Relaxed crystal structures

SrCaPt (Pnma), relaxed in HSE06:
{"group": "Pnma", "cell": {"a": 8.17, "b": 4.504, "c": 9.408}, "sites": [["Sr", "4c", 0.0256, 0.25, 0.1717], ["Ca", "4c", 0.144, 0.25, 0.5649], ["Pt", "4c", 0.2732, 0.25, 0.8752]]}

SrCaSi (Pnma), relaxed in HSE06:
{"group": "Pnma", "cell": {"a": 10.48, "b": 5.233, "c": 7.412}, "sites": [["Sr", "4c", 0.3718, 0.25, 0.9872], ["Ca", "4c", 0.3794, 0.25, 0.4883], ["Si", "4c", 0.1249, 0.25, 0.2368]]}

Sr2Ca (Pnma), relaxed in HSE06:
{"group": "Pnma", "cell": {"a": 11.193, "b": 4.299, "c": 12.873}, "sites": [["Sr", "4c", 0.1248, 0.25, 0.2468], ["Sr", "4c", 0.6333, 0.25, 0.58], ["Ca", "4c", 0.1166, 0.25, 0.5826]]}

SrCaPb (Pnma), relaxed in HSE06:
{"group": "Pnma", "cell": {"a": 7.591, "b": 5.496, "c": 10.162}, "sites": [["Ca", "4c", 0.0175, 0.25, 0.1995], ["Sr", "4c", 0.1864, 0.25, 0.5756], ["Pb", "4c", 0.2272, 0.25, 0.9006]]}

SrCaHg (Pnma), relaxed in HSE06:
{"group": "Pnma", "cell": {"a": 8.403, "b": 5.007, "c": 10.302}, "sites": [["Sr", "4c", 0.027, 0.25, 0.1745], ["Ca", "4c", 0.1451, 0.25, 0.5632], ["Hg", "4c", 0.2647, 0.25, 0.8703]]}
